Relaxed crystal structures

CuHfF2 (I4/mmm), relaxed in r2SCAN:
{"group": "I4/mmm", "cell": {"a": 3.583, "c": 19.307}, "sites": [["Cu", "4d", 0, 0.5, 0.25], ["Hf", "4e", 0, 0, 0.1365], ["F", "8g", 0, 0.5, 0.0835]]}

CuHfF2 (P2/c), relaxed in r2SCAN:
{"group": "P2/c", "cell": {"a": 4.721, "b": 41.774, "c": 4.735, "beta": 90.17}, "sites": [["F", "4g", 0.2141, 0.0115, 0.9159], ["Hf", "2e", 0, 0.0303, 0.25], ["F", "4g", 0.3355, 0.0491, 0.4638], ["F", "4g", 0.1645, 0.0721, 0.0362], ["Hf", "2f", 0.5, 0.091, 0.25], ["F", "4g", 0.2857, 0.1098, 0.584], ["F", "4g", 0.7144, 0.1327, 0.416], ["Hf", "2f", 0.5, 0.8485, 0.25], ["F", "4g", 0.8346, 0.1706, 0.9652], ["F", "4g", 0.6651, 0.1931, 0.5348], ["Hf", "2e", 0, 0.7878, 0.25], ["F", "4g", 0.7822, 0.2326, 0.075], ["F", "4g", 0.2243, 0.2529, 0.92], ["Hf", "2e", 0, 0.2749, 0.25], ["Cu", "2f", 0.5, 0.7054, 0.25], ["Cu", "2e", 0, 0.6797, 0.25], ["Cu", "2f", 0.5, 0.3176, 0.25], ["Hf", "2e", 0, 0.3518, 0.25], ["Hf", "2f", 0.5, 0.6461, 0.25], ["Cu", "2e", 0, 0.6125, 0.25], ["Cu", "2f", 0.5, 0.3871, 0.25], ["Cu", "2e", 0, 0.4167, 0.25], ["Cu", "2f", 0.5, 0.5823, 0.25], ["Hf", "2e", 0, 0.5489, 0.25], ["Hf", "2f", 0.5, 0.4509, 0.25], ["Cu", "2e", 0, 0.4851, 0.25], ["Cu", "2f", 0.5, 0.5148, 0.25]]}

CuHfF2 (P-4), relaxed in r2SCAN:
{"group": "P-4", "cell": {"a": 4.984, "c": 42.703}, "sites": [["Hf", "1a", 0, 0, 0], ["F", "4h", 0.8018, 0.3319, 0.0171], ["F", "4h", 0.1982, 0.1681, 0.0403], ["Hf", "2g", 0, 0.5, 0.0574], ["F", "4h", 0.332, 0.6982, 0.0745], ["F", "4h", 0.168, 0.3018, 0.0976], ["Hf", "2f", 0.5, 0.5, 0.1147], ["F", "4h", 0.3021, 0.8321, 0.1318], ["F", "4h", 0.6982, 0.6681, 0.155], ["Hf", "2g", 0, 0.5, 0.8279], ["F", "4h", 0.8318, 0.198, 0.1891], ["F", "4h", 0.6686, 0.8015, 0.2125], ["Hf", "2e", 0, 0, 0.2294], ["F", "4h", 0.7978, 0.3248, 0.2469], ["F", "4h", 0.1982, 0.1666, 0.2704], ["Hf", "2g", 0, 0.5, 0.2879], ["Cu", "4h", 0.534, 0.2454, 0.3179], ["Hf", "2e", 0, 0, 0.3371], ["Cu", "4h", 0.2451, 0.4828, 0.3555], ["Hf", "2g", 0, 0.5, 0.6224], ["Cu", "4h", -0.0048, 0.2496, 0.3972], ["Hf", "2f", 0.5, 0.5, 0.4159], ["Cu", "4h", 0.2491, 0.0008, 0.4383], ["Hf", "2g", 0, 0.5, 0.4604], ["Cu", "4h", 0.4996, 0.2505, 0.4792], ["Hf", "1b", 0, 0, 0.5]]}

CuHfF2 (P2), relaxed in r2SCAN:
{"group": "P2", "cell": {"a": 4.7, "b": 41.836, "c": 4.694, "beta": 91.35}, "sites": [["F", "2e", 0.2151, 0.0115, 0.6689], ["F", "2e", 0.3394, 0.0493, 0.2166], ["F", "2e", 0.1606, 0.0722, 0.7834], ["F", "2e", 0.2845, 0.1101, 0.3309], ["F", "2e", 0.7156, 0.133, 0.1691], ["F", "2e", 0.8377, 0.1713, 0.7185], ["F", "2e", 0.6617, 0.1934, 0.2818], ["F", "2e", 0.7978, 0.2352, 0.8162], ["F", "2e", 0.2589, 0.2523, 0.6811], ["F", "2e", 0.7849, 0.9885, 0.8311], ["F", "2e", 0.6606, 0.9506, 0.2834], ["F", "2e", 0.8394, 0.9277, 0.7166], ["F", "2e", 0.7155, 0.8898, 0.1691], ["F", "2e", 0.2844, 0.867, 0.3309], ["F", "2e", 0.1622, 0.8287, 0.7816], ["F", "2e", 0.3383, 0.8066, 0.2182], ["F", "2e", 0.2022, 0.7648, 0.6836], ["F", "2e", 0.7414, 0.7476, 0.8191], ["Hf", "1a", 0, 0.0304, 0], ["Hf", "1c", 0.5, 0.0912, 0], ["Hf", "1d", 0.5, 0.152, 0.5], ["Hf", "1b", 0, 0.2129, 0.5], ["Hf", "1b", 0, 0.9696, 0.5], ["Hf", "1d", 0.5, 0.9088, 0.5], ["Hf", "1c", 0.5, 0.848, 0], ["Hf", "1a", 0, 0.7871, 0], ["Hf", "1a", 0, 0.2818, 0], ["Hf", "1d", 0.5, 0.2899, 0.5], ["Cu", "1b", 0, 0.3214, 0.5], ["Cu", "1c", 0.5, 0.3204, 0], ["Cu", "1a", 0, 0.3491, 0], ["Cu", "1d", 0.5, 0.3527, 0.5], ["Hf", "1b", 0, 0.3859, 0.5], ["Hf", "1c", 0.5, 0.3853, 0], ["Cu", "1a", 0, 0.4198, 0], ["Cu", "1d", 0.5, 0.42, 0.5], ["Cu", "1b", 0, 0.4496, 0.5], ["Cu", "1c", 0.5, 0.4494, 0], ["Hf", "1a", 0, 0.484, 0], ["Hf", "1d", 0.5, 0.4842, 0.5], ["Cu", "1b", 0, 0.5197, 0.5], ["Cu", "1c", 0.5, 0.5199, 0], ["Cu", "1a", 0, 0.5492, 0], ["Cu", "1d", 0.5, 0.5495, 0.5], ["Cu", "1b", 0, 0.579, 0.5], ["Cu", "1c", 0.5, 0.5792, 0], ["Hf", "1a", 0, 0.6142, 0], ["Hf", "1d", 0.5, 0.6147, 0.5], ["Cu", "1b", 0, 0.6511, 0.5], ["Cu", "1c", 0.5, 0.6473, 0], ["Cu", "1a", 0, 0.6787, 0], ["Cu", "1d", 0.5, 0.6797, 0.5], ["Hf", "1b", 0, 0.7182, 0.5], ["Hf", "1c", 0.5, 0.71, 0]]}

CuHfF2 (I-4), relaxed in r2SCAN:
{"group": "I-4", "cell": {"a": 4.784, "c": 90.532}, "sites": [["Hf", "2a", 0, 0, 0], ["F", "8g", 0.7893, 0.334, 0.0086], ["F", "8g", 0.2107, 0.166, 0.0192], ["Hf", "4f", 0, 0.5, 0.0278], ["F", "8g", 0.334, 0.7107, 0.0363], ["F", "8g", 0.166, 0.2893, 0.047], ["Hf", "4e", 0, 0, 0.5555], ["F", "8g", 0.2892, 0.8339, 0.0641], ["F", "8g", 0.7109, 0.6662, 0.0747], ["Hf", "4f", 0, 0.5, 0.5833], ["F", "8g", 0.8326, 0.2118, 0.0919], ["F", "8g", 0.6669, 0.7882, 0.1025], ["Hf", "4e", 0, 0, 0.1111], ["F", "8g", 0.8003, 0.3233, 0.1207], ["F", "8g", 0.2422, 0.1624, 0.1301], ["Hf", "4f", 0, 0.5, 0.1417], ["Hf", "4f", 0, 0.5, 0.648], ["Cu", "4e", 0, 0, 0.1632], ["Cu", "4e", 0, 0, 0.6598], ["Hf", "4f", 0, 0.5, 0.1764], ["Hf", "4f", 0, 0.5, 0.681], ["Cu", "4e", 0, 0, 0.1951], ["Cu", "8g", 0.2584, 0.4999, 0.2018], ["Hf", "4f", 0, 0.5, 0.7141], ["Cu", "8g", -0.0001, 0.2556, 0.2215], ["Cu", "4e", 0, 0, 0.7312], ["Cu", "8g", 0.2485, -0.0001, 0.2408], ["Hf", "2c", 0, 0.5, 0.25]]}

CuHfF2 (P-4), relaxed in r2SCAN:
{"group": "P-4", "cell": {"a": 4.765, "c": 45.391}, "sites": [["Hf", "1a", 0, 0, 0], ["F", "4h", 0.7882, 0.3342, 0.0171], ["F", "4h", 0.2118, 0.1658, 0.0384], ["Hf", "2g", 0, 0.5, 0.0555], ["F", "4h", 0.3342, 0.7118, 0.0727], ["F", "4h", 0.1657, 0.2882, 0.0939], ["Hf", "2f", 0.5, 0.5, 0.111], ["F", "4h", 0.2881, 0.8342, 0.1282], ["F", "4h", 0.7119, 0.666, 0.1494], ["Hf", "2g", 0, 0.5, 0.8334], ["F", "4h", 0.8328, 0.2125, 0.1839], ["F", "4h", 0.6713, 0.7849, 0.2047], ["Hf", "2e", 0, 0, 0.2223], ["F", "4h", 0.7561, 0.3066, 0.2405], ["F", "4h", 0.2275, 0.1757, 0.2602], ["Hf", "2f", 0.5, 0.5, 0.2801], ["Hf", "2e", 0, 0, 0.2988], ["Cu", "2g", 0, 0.5, 0.6742], ["Cu", "2g", 0, 0.5, 0.3211], ["Hf", "2f", 0.5, 0.5, 0.3501], ["Hf", "2e", 0, 0, 0.3636], ["Cu", "2g", 0, 0.5, 0.6097], ["Cu", "4h", 0.7562, 0.4999, 0.4026], ["Hf", "2e", 0, 0, 0.4285], ["Cu", "4h", 0.5, 0.2563, 0.4429], ["Cu", "2g", 0, 0.5, 0.4624], ["Cu", "4h", 0.7485, 0.0001, 0.4815], ["Hf", "1d", 0.5, 0.5, 0.5]]}

CuHfF2 (P4/mmm), relaxed in r2SCAN:
{"group": "P4/mmm", "cell": {"a": 8.363, "c": 3.436}, "sites": [["Hf", "4j", 0.2583, 0.2583, 0], ["F", "4k", 0.3538, 0.3538, 0.5], ["F", "4n", 0.1789, 0.5, 0], ["Cu", "4m", 0.1962, 0, 0.5]]}

CuHfF2 (P1), relaxed in r2SCAN:
{"group": "P1", "cell": {"a": 4.786, "b": 4.787, "c": 45.379, "alpha": 87.57, "beta": 86.27, "gamma": 89.97}, "sites": [["F", "1a", 0.781, 0.325, 0.0172], ["F", "1a", 0.202, 0.6569, 0.0172], ["F", "1a", 0.3465, 0.2151, 0.983], ["F", "1a", 0.6787, 0.7942, 0.983], ["F", "1a", 0.1889, 0.1484, 0.0386], ["F", "1a", 0.7678, 0.8164, 0.0385], ["F", "1a", 0.1919, 0.8028, 0.9617], ["F", "1a", 0.8596, 0.2237, 0.9617], ["F", "1a", 0.2911, 0.6792, 0.0728], ["F", "1a", 0.6234, 0.2583, 0.0727], ["F", "1a", 0.7573, 0.6929, 0.9274], ["F", "1a", 0.3363, 0.361, 0.9275], ["F", "1a", 0.1103, 0.2496, 0.0941], ["F", "1a", 0.778, 0.6705, 0.0941], ["F", "1a", 0.3494, 0.8695, 0.9061], ["F", "1a", 0.7704, 0.2014, 0.9061], ["F", "1a", 0.2123, 0.7802, 0.1283], ["F", "1a", 0.6335, 0.1123, 0.1283], ["F", "1a", 0.9146, 0.7597, 0.8719], ["F", "1a", 0.2469, 0.3388, 0.8719], ["F", "1a", 0.6206, 0.6039, 0.1496], ["F", "1a", 0.1994, 0.2716, 0.1496], ["F", "1a", 0.7603, 0.347, 0.8506], ["F", "1a", 0.4277, 0.768, 0.8506], ["F", "1a", 0.7221, 0.1348, 0.1838], ["F", "1a", 0.0563, 0.7126, 0.184], ["F", "1a", 0.3258, 0.2377, 0.8164], ["F", "1a", 0.9036, 0.9039, 0.8162], ["F", "1a", 0.5426, 0.7043, 0.2052], ["F", "1a", 0.2093, 0.1268, 0.2052], ["F", "1a", 0.9169, 0.413, 0.795], ["F", "1a", 0.3395, 0.746, 0.795], ["F", "1a", 0.6556, 0.2285, 0.2408], ["F", "1a", 0.0522, 0.5759, 0.2411], ["F", "1a", 0.4773, 0.2918, 0.7595], ["F", "1a", 0.8255, 0.8953, 0.7591], ["F", "1a", 0.0836, 0.0524, 0.2608], ["F", "1a", 0.6027, 0.7407, 0.2607], ["F", "1a", 0.3221, 0.8596, 0.7394], ["F", "1a", 1.0096, 0.3407, 0.7395], ["Hf", "1a", 0.002, -0.0022, 0.0001], ["Hf", "1a", 0.9678, 0.4755, 0.0556], ["Hf", "1a", 0.5363, 0.0201, 0.9446], ["Hf", "1a", 0.4336, 0.4532, 0.1112], ["Hf", "1a", 0.5704, 0.5423, 0.889], ["Hf", "1a", 0.3994, 0.9309, 0.1667], ["Hf", "1a", 0.1045, 0.5643, 0.8335], ["Hf", "1a", 0.8652, 0.9087, 0.2223], ["Hf", "1a", 0.1387, 0.0866, 0.7779], ["Hf", "1a", 0.8308, 0.384, 0.2826], ["Hf", "1a", 0.6753, 0.1078, 0.7175], ["Hf", "1a", 0.3362, 0.9094, 0.2974], ["Hf", "1a", 0.2157, 0.5995, 0.7028], ["Hf", "1a", 0.7772, 0.2508, 0.3519], ["Hf", "1a", 0.6129, 0.1442, 0.6484], ["Hf", "1a", 0.2838, 0.7855, 0.3629], ["Hf", "1a", 0.1592, 0.6364, 0.6373], ["Hf", "1a", 0.2458, 0.7179, 0.4286], ["Hf", "1a", 0.156, 0.663, 0.5716], ["Hf", "1a", 0.7022, 0.1914, 0.5001], ["Cu", "1a", 0.8177, 0.7569, 0.3271], ["Cu", "1a", 0.0937, 0.1117, 0.6732], ["Cu", "1a", 0.288, 0.3975, 0.3195], ["Cu", "1a", 0.7266, 0.6404, 0.6807], ["Cu", "1a", 0.7667, 0.7369, 0.3903], ["Cu", "1a", 0.1362, 0.1481, 0.6099], ["Cu", "1a", 0.0157, 0.2306, 0.403], ["Cu", "1a", 0.4996, 0.2308, 0.4038], ["Cu", "1a", 0.6434, 0.8975, 0.5971], ["Cu", "1a", 0.6439, 0.4132, 0.5964], ["Cu", "1a", 0.7375, -0.0287, 0.4432], ["Cu", "1a", 0.7377, 0.4596, 0.443], ["Cu", "1a", 0.4242, 0.1679, 0.5571], ["Cu", "1a", 0.9125, 0.168, 0.5572], ["Cu", "1a", 0.2252, 0.2066, 0.4625], ["Cu", "1a", 0.6792, 0.6764, 0.5378], ["Cu", "1a", -0.0381, 0.6988, 0.4817], ["Cu", "1a", 0.4652, 0.6987, 0.4817], ["Cu", "1a", 0.1912, 0.9357, 0.5185], ["Cu", "1a", 0.1908, 0.4325, 0.5185]]}

CuHfF2 (P-4), relaxed in r2SCAN:
{"group": "P-4", "cell": {"a": 4.703, "c": 46.573}, "sites": [["Hf", "1a", 0, 0, 0], ["F", "4h", 0.7847, 0.3352, 0.0169], ["F", "4h", 0.2153, 0.1648, 0.0376], ["Hf", "2g", 0, 0.5, 0.0546], ["F", "4h", 0.3352, 0.7153, 0.0715], ["F", "4h", 0.1648, 0.2847, 0.0922], ["Hf", "2f", 0.5, 0.5, 0.1091], ["F", "4h", 0.2846, 0.8351, 0.1261], ["F", "4h", 0.7155, 0.6649, 0.1467], ["Hf", "2g", 0, 0.5, 0.8363], ["F", "4h", 0.8342, 0.2159, 0.1807], ["F", "4h", 0.6657, 0.7837, 0.2013], ["Hf", "2e", 0, 0, 0.2183], ["F", "4h", 0.7968, 0.3253, 0.2369], ["F", "4h", 0.2518, 0.1639, 0.2556], ["Hf", "2g", 0, 0.5, 0.2777], ["Hf", "2g", 0, 0.5, 0.7081], ["Cu", "2e", 0, 0, 0.3185], ["Cu", "2f", 0.5, 0.5, 0.3164], ["Hf", "2g", 0, 0.5, 0.3443], ["Cu", "2g", 0, 0.5, 0.6518], ["Cu", "2e", 0, 0, 0.3751], ["Cu", "2f", 0.5, 0.5, 0.3732], ["Cu", "2g", 0, 0.5, 0.4014], ["Cu", "2g", 0, 0.5, 0.5989], ["Hf", "2f", 0.5, 0.5, 0.4304], ["Hf", "2e", 0, 0, 0.4338], ["Cu", "2g", 0, 0.5, 0.5342], ["Cu", "4h", 0.2459, 0.5, 0.4801], ["Hf", "1b", 0, 0, 0.5]]}

CuHfF2 (I-4), relaxed in r2SCAN:
{"group": "I-4", "cell": {"a": 4.784, "c": 91.497}, "sites": [["Hf", "2a", 0, 0, 0], ["F", "8g", 0.7894, 0.334, 0.0085], ["F", "8g", 0.2106, 0.166, 0.019], ["Hf", "4f", 0, 0.5, 0.0275], ["F", "8g", 0.334, 0.7106, 0.0359], ["F", "8g", 0.166, 0.2894, 0.0465], ["Hf", "4e", 0, 0, 0.5549], ["F", "8g", 0.2894, 0.834, 0.0634], ["F", "8g", 0.7107, 0.6661, 0.074], ["Hf", "4f", 0, 0.5, 0.5824], ["F", "8g", 0.833, 0.211, 0.0909], ["F", "8g", 0.667, 0.7885, 0.1014], ["Hf", "4e", 0, 0, 0.1099], ["F", "8g", 0.802, 0.3259, 0.119], ["F", "8g", 0.2463, 0.1568, 0.129], ["Hf", "4f", 0, 0.5, 0.1394], ["Hf", "4f", 0, 0.5, 0.6479], ["Cu", "4e", 0, 0, 0.1612], ["Cu", "4e", 0, 0, 0.6574], ["Hf", "4f", 0, 0.5, 0.1715], ["Cu", "4f", 0, 0.5, 0.678], ["Hf", "4e", 0, 0, 0.1929], ["Cu", "8g", 0.257, 0.4999, 0.199], ["Hf", "4f", 0, 0.5, 0.7149], ["Cu", "8g", -0.0006, 0.2569, 0.2207], ["Cu", "4e", 0, 0, 0.7322], ["Cu", "8g", 0.2478, 0.0002, 0.2407], ["Hf", "2c", 0, 0.5, 0.25]]}

CuHfF2 (P2/c), relaxed in r2SCAN:
{"group": "P2/c", "cell": {"a": 4.123, "b": 23.57, "c": 5.366, "beta": 93.09}, "sites": [["Cu", "2e", 0, 0.1383, 0.25], ["Cu", "4g", 0.0051, 0.0533, 0.5231], ["Cu", "4g", 0.5014, 0.1113, 0.5174], ["Hf", "2e", 0, 0.8358, 0.25], ["Hf", "2f", 0.5, 0.0117, 0.25], ["Hf", "2f", 0.5, 0.209, 0.25], ["Hf", "2f", 0.5, 0.4506, 0.25], ["Hf", "2f", 0.5, 0.684, 0.25], ["F", "2e", 0, 0.4263, 0.25], ["F", "2e", 0, 0.6603, 0.25], ["F", "4g", 0.2496, 0.2435, 0.8865], ["F", "4g", 0.2678, 0.4811, 0.9072], ["F", "4g", 0.2863, 0.2833, 0.4198], ["F", "4g", 0.4979, 0.3834, -0.001]]}

CuHfF2 (P2/c), no spin, relaxed in r2SCAN:
{"group": "P2/c", "cell": {"a": 4.121, "b": 41.955, "c": 5.433, "beta": 92.65}, "sites": [["Hf", "2e", 0, 0.9965, 0.25], ["Cu", "4g", 0.4961, 0.0301, 0.4823], ["Cu", "4g", 0.9961, 0.0604, 0.4797], ["Hf", "2f", 0.5, 0.9134, 0.25], ["Hf", "2f", 0.5, 0.0948, 0.25], ["Cu", "4g", 0.0016, 0.1203, 0.5175], ["Cu", "4g", 0.4994, 0.1528, 0.5132], ["Cu", "2e", 0, 0.1683, 0.25], ["Hf", "2e", 0, 0.8181, 0.25], ["Hf", "2f", 0.5, 0.2078, 0.25], ["F", "4g", 0.249, 0.2268, 0.8858], ["F", "4g", 0.2877, 0.2491, 0.4224], ["Hf", "2f", 0.5, 0.7327, 0.25], ["F", "2e", 0, 0.7193, 0.25], ["F", "4g", 0.4979, 0.3049, 0.999], ["F", "2e", 0, 0.3286, 0.25], ["Hf", "2f", 0.5, 0.3424, 0.25], ["F", "4g", 0.2677, 0.3595, 0.9092], ["F", "4g", 0.7321, 0.3804, 0.0909], ["Hf", "2f", 0.5, 0.6026, 0.25], ["F", "2e", 0, 0.5889, 0.25], ["F", "4g", 0.5001, 0.4349, 0.0001], ["F", "2e", 0, 0.4588, 0.25], ["Hf", "2f", 0.5, 0.4725, 0.25], ["F", "4g", 0.268, 0.4895, 0.9091]]}
